Relaxed structures from a DFT study of the asymmetric 40.5° grain boundary (5 -14 3)/(-5 -13 6) (Σ23) in CsCl-type NiAl

They can include metastable forms and reference structures, such as a clean host or a free molecule. Learned potentials proposed many of the starting structures, and made any amorphous part.

A form of the boundary (159 Al and 159 Ni atoms), relaxed in r2SCAN:
318
Lattice="9.498 0 -0.0016 0.8635 13.095 -0.0134 1.6143 5.7712 30.7385" pbc="T T T"
Ni 0 0 0
Al 4.749 0 0
Al 1.284 8.377 0.201
Ni 6.037 8.373 0.176
Ni 1.744 3.638 0.365
Al 6.484 3.643 0.375
Al 3.018 12.022 0.57
Ni 7.761 11.996 0.551
Ni 3.454 7.288 0.75
Al 8.196 7.294 0.768
Ni 8.644 2.549 0.919
Al 3.902 2.566 0.944
Ni 5.168 10.934 1.123
Al 9.907 10.934 1.158
Ni 0.869 6.192 1.31
Al 5.621 6.216 1.327
Al 1.298 1.481 1.505
Ni 6.053 1.469 1.503
Al 7.321 9.85 1.726
Ni 2.59 9.864 1.714
Al 3.023 5.129 1.901
Ni 7.787 5.119 1.878
Ni 3.471 0.394 2.065
Al 9.064 13.473 2.057
Al 4.773 8.781 2.264
Ni 9.482 8.78 2.297
Al 0.448 4.035 2.439
Ni 5.187 4.059 2.458
Ni 1.722 12.417 2.637
Al 6.484 12.385 2.626
Al 2.155 7.678 2.801
Ni 6.908 7.692 2.878
Ni 2.617 2.945 3.012
Al 7.362 2.946 2.991
Al 3.862 11.34 3.235
Ni 8.59 11.321 3.285
Ni 4.337 6.627 3.409
Al 9.071 6.593 3.388
Al 4.772 1.855 3.595
Ni 9.495 1.866 3.582
Al 1.302 10.283 3.786
Ni 6.05 10.275 3.863
Ni 1.707 5.537 4.004
Al 6.464 5.545 3.983
Ni 7.789 13.831 4.111
Al 3.027 13.856 4.126
Ni 3.457 9.148 4.259
Al 8.16 9.181 4.399
Ni 8.668 4.43 4.521
Al 3.895 4.468 4.553
Ni 5.202 12.798 4.615
Al 9.922 12.81 4.721
Ni 0.861 8.096 4.835
Ni 6.029 3.391 4.937
Al 1.32 3.367 5.036
Al 5.605 8.072 5.012
Al 3.037 6.987 5.424
Ni 7.809 7.007 5.421
Ni 2.491 11.809 5.5
Ni 3.406 2.276 5.585
Al 8.111 2.216 5.674
Al 7.266 11.834 5.669
Al 4.703 10.692 5.808
Ni 9.458 10.653 5.784
Ni 5.671 1.222 6.137
Ni 0.915 1.257 6.105
Al 9.945 5.925 6.236
Ni 5.123 5.902 6.335
Al 2.215 9.49 6.322
Al 7.301 4.682 6.465
Ni 2.583 4.761 6.569
Ni 6.917 9.47 6.588
Al 4.191 13.223 6.741
Ni 8.955 13.25 6.87
Al 9.25 8.585 6.992
Al 4.948 3.375 7.092
Ni 9.606 3.531 7.074
Ni 2.895 7.085 7.743
Al 7.293 7.083 7.676
Al 4.521 8.94 7.732
Al 10.378 11.429 7.834
Al 2.36 2.578 7.933
Ni 3.234 11.029 7.928
Ni 7.194 2.545 8.033
Ni 5.681 11.29 7.954
Ni 2.199 13.408 8.201
Al 6.916 13.374 8.186
Ni 3.727 4.608 8.668
Al 8.535 4.709 8.719
Ni 9.901 6.766 8.65
Al 5.039 6.57 8.793
Al 7.84 10.792 8.778
Al 1.789 8.926 8.928
Al 9.375 2.021 9.149
Ni 6.421 8.775 9.099
Ni 4.637 2.066 9.241
Al 4.286 12.905 9.321
Ni 9.094 12.927 9.33
Ni 1.233 4.147 9.547
Al 5.98 4.115 9.603
Al 2.477 6.227 9.921
Ni 7.265 6.295 9.958
Al 8.632 8.342 9.968
Ni 3.848 8.278 10.083
Al 5.017 10.44 10.145
Ni 9.843 10.464 10.211
Al 1.764 12.472 10.336
Ni 6.455 12.463 10.353
Ni 2.953 14.681 10.38
Al 7.7 14.661 10.458
Al 3.382 3.613 10.758
Ni 8.13 3.636 10.77
Ni 4.68 5.705 11.017
Al 9.465 5.788 10.983
Ni 1.251 7.94 11.135
Al 5.969 7.856 11.237
Al 2.548 9.994 11.338
Ni 7.293 9.986 11.269
Al 8.578 12.092 11.503
Ni 3.86 12.082 11.602
Al 5.123 14.2 11.606
Ni 9.887 14.203 11.566
Al 0.809 3.185 11.8
Ni 5.559 3.185 11.886
Ni 2.1 5.255 12.116
Al 6.86 5.28 12.128
Al 3.382 7.387 12.323
Ni 8.162 7.41 12.285
Ni 4.678 9.52 12.447
Al 9.438 9.521 12.456
Al 5.995 11.613 12.631
Ni 10.748 11.629 12.598
Al 2.523 13.75 12.754
Ni 7.251 13.74 12.755
Ni 2.951 2.715 12.989
Al 7.713 2.721 12.994
Al 4.262 4.813 13.249
Ni 9.04 4.806 13.216
Ni 5.542 6.925 13.441
Al 10.316 6.932 13.416
Ni 2.085 9.042 13.607
Al 6.845 9.056 13.582
Ni 8.141 11.164 13.729
Al 3.386 11.151 13.797
Ni 4.665 13.283 13.922
Al 9.428 13.283 13.892
Al 5.977 15.374 14.128
Ni 10.731 15.362 14.081
Al 1.674 4.357 14.368
Ni 6.438 4.372 14.385
Al 7.729 6.471 14.546
Ni 2.966 6.458 14.577
Al 4.251 8.588 14.732
Ni 9.002 8.582 14.689
Ni 5.55 10.699 14.894
Al 10.3 10.708 14.883
Ni 2.072 12.829 15.038
Al 6.84 12.817 15.043
Ni 8.14 14.912 15.24
Al 3.375 14.925 15.265
Ni 3.831 3.923 15.504
Al 8.596 3.91 15.479
Al 5.131 6.018 15.702
Ni 9.899 6.006 15.707
Al 1.671 8.127 15.861
Ni 6.421 8.136 15.85
Al 7.72 10.247 16.012
Ni 2.969 10.253 16.055
Al 4.241 12.365 16.199
Ni 9.005 12.377 16.167
Ni 5.533 14.463 16.359
Al 10.297 14.478 16.377
Al 5.993 3.461 16.617
Ni 1.239 3.473 16.664
Ni 7.306 5.552 16.823
Al 2.543 5.552 16.852
Al 8.585 7.684 16.948
Ni 3.83 7.671 17.016
Ni 9.886 9.793 17.138
Al 5.125 9.779 17.162
Al 1.654 11.903 17.329
Ni 6.429 11.911 17.304
Ni 2.93 14.029 17.529
Al 7.709 14.022 17.495
Al 4.258 16.114 17.751
Ni 9.02 16.12 17.755
Ni 4.72 5.095 17.989
Al 9.448 5.085 17.99
Ni 1.223 7.206 18.147
Al 5.976 7.222 18.114
Al 2.533 9.314 18.289
Ni 7.293 9.315 18.297
Al 8.589 11.448 18.422
Ni 3.809 11.426 18.46
Al 5.111 13.555 18.617
Ni 9.871 13.58 18.629
Ni 6.411 15.65 18.859
Al 11.162 15.65 18.944
Al 6.848 4.636 19.138
Ni 8.111 6.753 19.143
Ni 2.083 4.632 19.178
Al 3.393 6.743 19.242
Al 9.423 8.841 19.406
Ni 4.678 8.849 19.476
Al 6.002 10.979 19.508
Ni 10.72 10.895 19.61
Ni 7.291 13.13 19.727
Al 2.506 13.047 19.762
Ni 3.84 15.199 19.974
Al 8.589 15.222 19.987
Al 4.271 4.174 20.287
Ni 9.018 4.154 20.364
Ni 5.515 6.372 20.392
Al 10.207 6.363 20.409
Ni 2.127 8.372 20.533
Al 6.954 8.395 20.6
Ni 8.123 10.557 20.662
Al 3.339 10.493 20.776
Ni 4.706 12.541 20.786
Al 9.494 12.608 20.824
Al 5.991 14.72 21.142
Ni 10.738 14.688 21.197
Ni 2.877 5.908 21.414
Al 7.685 5.93 21.423
Ni 7.334 16.769 21.503
Ni 5.55 10.06 21.646
Al 2.596 16.814 21.595
Al 10.181 9.909 21.816
Al 4.131 8.043 21.967
Al 6.932 12.265 21.952
Al 3.436 14.127 22.025
Ni 2.07 12.069 22.095
Ni 8.244 14.227 22.077
Ni 9.772 5.427 22.543
Al 5.055 5.461 22.559
Ni 4.777 16.29 22.712
Ni 6.29 7.545 22.791
Ni 8.736 7.806 22.816
Al 9.611 16.257 22.812
Al 1.593 7.406 22.91
Al 7.45 9.895 23.013
Ni 9.075 11.75 23.001
Al 4.678 11.752 23.069
Ni 2.365 15.304 23.671
Al 7.023 15.46 23.653
Al 2.721 10.25 23.752
Ni 3.016 5.586 23.874
Al 7.78 5.612 24.003
Ni 5.054 9.365 24.157
Ni 9.388 14.074 24.175
Al 4.67 14.153 24.279
Al 9.756 9.345 24.423
Ni 6.848 12.933 24.41
Al 2.026 12.91 24.508
Ni 6.3 17.613 24.607
Ni 11.055 17.578 24.639
Al 7.268 8.143 24.937
Ni 2.512 8.182 24.961
Al 4.704 7.001 25.076
Al 3.86 16.619 25.07
Ni 9.48 7.026 25.245
Ni 8.564 16.559 25.159
Ni 4.162 11.828 25.324
Al 8.934 11.849 25.321
Al 6.366 10.764 25.733
Al 10.65 15.468 25.709
Ni 5.942 15.444 25.807
Ni 11.11 10.739 25.91
Al 2.049 6.025 26.024
Ni 6.769 6.037 26.129
Ni 3.303 14.405 26.223
Al 8.076 14.367 26.192
Al 3.811 9.654 26.345
Ni 8.514 9.687 26.486
Ni 4.182 5.004 26.634
Al 9.807 18.074 26.605
Ni 10.264 13.298 26.741
Al 5.506 13.29 26.761
Ni 5.921 8.56 26.881
Al 10.669 8.552 26.959
Al 7.199 16.98 27.149
Ni 2.476 16.969 27.162
Ni 7.634 12.208 27.335
Al 2.9 12.242 27.356
Ni 3.38 7.514 27.46
Al 8.109 7.495 27.509
Ni 9.354 15.89 27.733
Al 4.609 15.889 27.754
Ni 5.062 11.143 27.867
Al 9.815 11.157 27.944
Ni 10.248 6.418 28.108
Al 5.487 6.45 28.119
Ni 6.784 14.776 28.287
Al 11.523 14.8 28.306
Ni 2.489 10.055 28.448
Al 7.198 10.054 28.48
Ni 8.5 18.441 28.68
Al 3.77 18.457 28.674
Al 8.948 13.706 28.844
Ni 4.184 13.716 28.867
Al 4.649 8.986 29.019
Ni 9.381 8.971 29.03
Ni 5.918 17.366 29.241
Al 10.673 17.354 29.239
Al 6.35 12.619 29.418
Ni 11.101 12.643 29.435
Al 2.064 7.901 29.587
Ni 6.803 7.901 29.621
Ni 3.327 16.286 29.826
Al 8.068 16.269 29.8
Al 3.775 11.541 29.976
Ni 8.517 11.547 29.995
Ni 4.21 6.839 30.193
Al 8.952 6.814 30.175
Al 5.486 15.192 30.369
Ni 10.227 15.198 30.38
Al 10.687 10.458 30.544
Ni 5.934 10.462 30.568

A form of the boundary (160 Al and 160 Ni atoms), relaxed in r2SCAN:
320
Lattice="9.498 0 -0.0022 0.8635 13.095 0.005 3.6342 4.6233 30.8994" pbc="T T T"
Al 0.432 6.548 0
Ni 5.181 6.548 0
Ni 0.876 1.824 0.179
Al 5.615 1.815 0.175
Al 2.155 10.196 0.384
Ni 6.898 10.194 0.434
Ni 2.61 5.473 0.58
Al 7.336 5.455 0.555
Al 3.031 0.736 0.733
Ni 7.768 0.739 0.79
Al 9.06 9.103 0.945
Ni 4.317 9.118 0.986
Al 4.762 4.374 1.109
Ni 9.503 4.386 1.135
Al 1.299 12.753 1.304
Ni 6.044 12.749 1.356
Ni 1.732 8.034 1.522
Al 6.472 8.021 1.516
Al 2.182 3.304 1.666
Ni 6.912 3.285 1.694
Ni 3.457 11.671 1.886
Al 8.188 11.68 1.911
Ni 8.635 6.935 2.062
Al 3.889 6.952 2.096
Ni 4.333 2.207 2.236
Al 9.069 2.229 2.256
Ni 10.343 10.597 2.449
Al 5.593 10.594 2.498
Al 1.304 5.878 2.639
Ni 6.039 5.859 2.639
Ni 1.735 1.14 2.801
Al 6.467 1.135 2.847
Ni 7.755 9.514 3.023
Al 3.005 9.521 3.051
Ni 3.483 4.79 3.185
Al 8.209 4.778 3.189
Al 4.748 13.152 3.402
Ni 9.499 13.175 3.394
Ni 5.176 8.414 3.604
Al 9.925 8.43 3.573
Ni 0.888 3.718 3.721
Al 5.645 3.69 3.751
Al 2.147 12.077 3.931
Ni 6.861 12.09 4.038
Al 7.352 7.334 4.132
Ni 2.589 7.348 4.185
Al 3.007 2.601 4.288
Ni 7.754 2.612 4.365
Al 9.031 11.022 4.518
Ni 4.289 11.008 4.594
Ni 9.502 6.253 4.735
Al 4.756 6.248 4.828
Ni 5.195 1.517 4.946
Al 9.946 1.574 4.872
Al 6.425 9.942 5.146
Ni 1.646 9.964 5.117
Ni 6.994 5.18 5.245
Al 2.198 5.188 5.266
Ni 3.443 13.556 5.406
Al 8.194 13.585 5.479
Ni 8.607 8.855 5.596
Ni 4.29 4.012 5.657
Al 3.857 8.815 5.672
Al 9.099 4.07 5.772
Ni 10.352 12.541 5.975
Ni 6.09 7.8 6.129
Al 1.241 7.776 6.19
Al 5.529 12.43 6.248
Ni 1.734 3.029 6.465
Ni 7.735 11.474 6.529
Al 6.446 3.111 6.59
Al 2.961 11.393 6.589
Ni 8.657 1.948 6.938
Al 3.907 1.995 6.907
Al 8.204 6.659 6.905
Ni 3.327 6.8 6.976
Ni 5.593 5.432 7.192
Ni 10.411 5.427 7.234
Al 9.836 10.367 7.217
Ni 5.047 10.071 7.349
Al 2.3 13.914 7.484
Ni 6.972 13.958 7.546
Al 7.344 9.213 7.712
Al 3.353 4.474 7.808
Ni 8.059 4.419 7.872
Al 9.211 13.03 8.187
Al 2.597 9.297 8.332
Al 5.415 7.5 8.353
Ni 10.435 7.479 8.502
Al 9.892 3.075 8.703
Ni 3.618 11.544 8.842
Ni 5.129 2.853 8.909
Ni 8.156 11.114 8.879
Al 4.959 13.546 8.933
Ni 2.604 2.399 9.187
Ni 7.862 6.953 9.33
Al 6.374 4.945 9.353
Ni 1.713 4.951 9.439
Al 3.092 6.887 9.473
Ni 10.616 11.173 9.525
Al 7.408 2.298 9.687
Al 9.171 9.11 9.703
Al 5.847 11.052 9.652
Ni 4.415 9.064 9.827
Ni 7.114 13.224 9.969
Al 2.333 13.301 10.014
Al 3.893 4.321 10.439
Ni 8.687 4.404 10.369
Al 9.943 6.53 10.634
Ni 5.244 6.59 10.669
Ni 1.841 8.622 10.736
Al 6.622 8.592 10.727
Al 3.077 10.709 10.981
Al 9.208 12.726 10.97
Ni 4.477 12.707 11.124
Al 4.793 1.819 11.173
Ni 9.531 1.858 11.157
Ni 7.827 10.669 11.161
Ni 6.11 3.865 11.445
Al 10.884 3.848 11.469
Ni 2.667 5.991 11.735
Al 7.414 6.037 11.704
Ni 8.715 8.174 11.932
Al 3.944 8.131 11.961
Al 10.041 10.276 12.043
Ni 5.282 10.242 12.064
Al 6.59 12.385 12.224
Ni 11.303 12.408 12.219
Ni 7.887 14.482 12.236
Al 3.115 14.479 12.344
Al 8.28 3.46 12.58
Ni 3.56 3.447 12.712
Al 4.855 5.539 12.847
Ni 9.58 5.54 12.821
Ni 6.125 7.679 13.048
Al 10.875 7.669 13.022
Ni 2.655 9.784 13.194
Al 7.419 9.776 13.268
Al 3.952 11.898 13.37
Ni 8.734 11.92 13.357
Ni 5.236 14.003 13.466
Al 9.992 14.03 13.48
Al 5.722 2.974 13.732
Ni 10.458 2.988 13.724
Al 2.247 5.087 13.979
Ni 7.013 5.068 13.971
Ni 3.537 7.182 14.156
Al 8.295 7.19 14.158
Al 4.824 9.332 14.33
Ni 9.595 9.32 14.336
Ni 6.104 11.468 14.468
Al 10.872 11.451 14.483
Al 7.406 13.571 14.632
Ni 2.645 13.558 14.65
Al 3.111 2.524 14.909
Ni 7.857 2.544 14.866
Ni 4.434 4.613 15.13
Al 9.168 4.624 15.1
Al 5.71 6.73 15.282
Ni 10.458 6.739 15.278
Ni 6.994 8.865 15.449
Al 11.743 8.865 15.447
Ni 3.53 10.992 15.62
Al 8.278 11 15.616
Al 4.82 13.106 15.798
Ni 9.554 13.118 15.768
Ni 6.132 15.187 16.032
Al 10.878 15.207 15.989
Ni 11.343 4.172 16.248
Al 6.582 4.159 16.266
Al 3.116 6.28 16.416
Ni 7.885 6.262 16.431
Ni 4.394 8.41 16.562
Al 9.165 8.398 16.568
Al 5.693 10.54 16.74
Ni 10.451 10.549 16.743
Al 11.741 12.643 16.92
Ni 6.975 12.663 16.928
Ni 3.531 14.742 17.175
Al 8.266 14.757 17.166
Al 3.996 3.7 17.419
Ni 8.752 3.727 17.432
Ni 5.254 5.811 17.542
Al 10.037 5.833 17.529
Al 6.57 7.954 17.631
Ni 11.334 7.947 17.705
Al 3.114 10.061 17.877
Ni 7.863 10.051 17.85
Ni 4.408 12.191 18.078
Al 9.133 12.191 18.051
Ni 10.429 14.284 18.186
Al 5.709 14.271 18.319
Al 10.874 3.251 18.555
Ni 6.101 3.249 18.663
Ni 2.686 5.322 18.679
Al 7.398 5.346 18.674
Ni 8.707 7.488 18.835
Al 3.947 7.455 18.856
Al 10.045 9.599 18.938
Ni 5.273 9.557 18.967
Al 6.575 11.693 19.195
Ni 11.321 11.74 19.164
Al 3.105 13.883 19.43
Ni 7.878 13.865 19.453
Ni 6.161 7.061 19.738
Ni 4.458 15.873 19.742
Al 9.195 15.911 19.726
Ni 9.511 5.024 19.775
Al 4.78 5.005 19.929
Al 10.911 7.021 19.917
Al 7.367 9.139 20.171
Ni 12.147 9.109 20.162
Ni 8.744 11.141 20.229
Al 4.046 11.2 20.265
Ni 5.301 13.327 20.529
Al 10.096 13.41 20.46
Al 11.655 4.43 20.884
Ni 6.875 4.507 20.93
Ni 9.574 8.666 21.071
Al 8.141 6.678 21.246
Al 4.817 8.621 21.195
Al 6.581 15.433 21.211
Ni 3.372 6.557 21.373
Al 10.897 10.843 21.425
Al 7.615 12.785 21.546
Ni 12.275 12.78 21.459
Ni 6.126 10.778 21.569
Ni 11.384 15.331 21.712
Al 9.029 4.184 21.965
Ni 5.832 6.616 22.02
Ni 8.86 14.877 21.99
Ni 10.37 6.186 22.057
Al 4.097 14.656 22.195
Ni 3.554 10.251 22.397
Al 8.573 10.231 22.545
Al 11.391 8.434 22.567
Al 4.777 4.7 22.712
Ni 5.93 13.312 23.026
Al 10.636 13.257 23.09
Al 6.644 8.518 23.187
Ni 7.016 3.773 23.352
Al 11.688 3.816 23.414
Ni 8.941 7.659 23.55
Al 4.153 7.363 23.681
Ni 3.577 12.303 23.665
Ni 8.396 12.299 23.707
Ni 10.661 10.93 23.923
Al 5.784 11.071 23.994
Al 10.081 15.735 23.992
Ni 5.331 15.782 23.96
Al 11.028 6.337 24.31
Al 7.543 14.619 24.308
Ni 6.254 6.257 24.369
Ni 12.255 14.702 24.434
Al 8.46 5.301 24.65
Al 12.747 9.955 24.708
Ni 7.899 9.93 24.77
Ni 3.636 5.19 24.923
Al 4.889 13.661 25.126
Al 10.132 8.915 25.226
Ni 9.698 13.719 25.241
Ni 5.381 8.875 25.303
Al 5.795 4.146 25.42
Ni 10.545 4.174 25.492
Al 11.791 12.543 25.632
Ni 6.994 12.55 25.654
Al 7.564 7.788 25.752
Ni 12.342 7.767 25.782
Al 4.043 16.157 26.027
Ni 8.794 16.214 25.952
Al 9.232 11.482 26.07
Ni 4.487 11.477 26.164
Ni 9.699 6.723 26.304
Al 4.957 6.709 26.38
Ni 6.234 15.119 26.534
Al 10.981 15.13 26.611
Ni 11.4 10.382 26.713
Al 6.636 10.396 26.767
Ni 7.128 5.64 26.86
Al 11.842 5.653 26.968
Al 8.343 14.041 27.147
Ni 13.101 14.012 27.177
Al 4.063 9.3 27.325
Ni 8.812 9.317 27.295
Ni 4.489 4.556 27.505
Al 9.241 4.579 27.496
Ni 10.505 12.94 27.713
Al 5.779 12.953 27.709
Al 10.983 8.209 27.848
Ni 6.234 8.216 27.875
Al 7.521 16.595 28.052
Ni 12.254 16.59 28.098
Ni 7.95 11.871 28.26
Al 12.684 11.852 28.259
Ni 3.645 7.134 28.45
Al 8.395 7.136 28.401
Al 4.919 15.502 28.642
Ni 9.656 15.523 28.662
Ni 5.353 10.796 28.837
Al 10.099 10.779 28.803
Al 5.8 6.05 28.987
Ni 10.532 6.059 29.012
Ni 7.076 14.446 29.205
Al 11.806 14.426 29.232
Al 7.517 9.709 29.382
Ni 12.256 9.696 29.376
Ni 7.944 4.982 29.543
Al 12.689 4.978 29.595
Ni 4.485 13.344 29.763
Al 9.227 13.356 29.789
Ni 9.672 8.613 29.913
Al 4.928 8.628 29.954
Ni 6.22 16.991 30.109
Al 10.958 16.994 30.166
Al 6.652 12.276 30.343
Ni 11.378 12.257 30.318
Ni 7.091 7.537 30.465
Al 11.833 7.535 30.515
Al 8.374 15.916 30.723
Ni 13.112 15.907 30.719
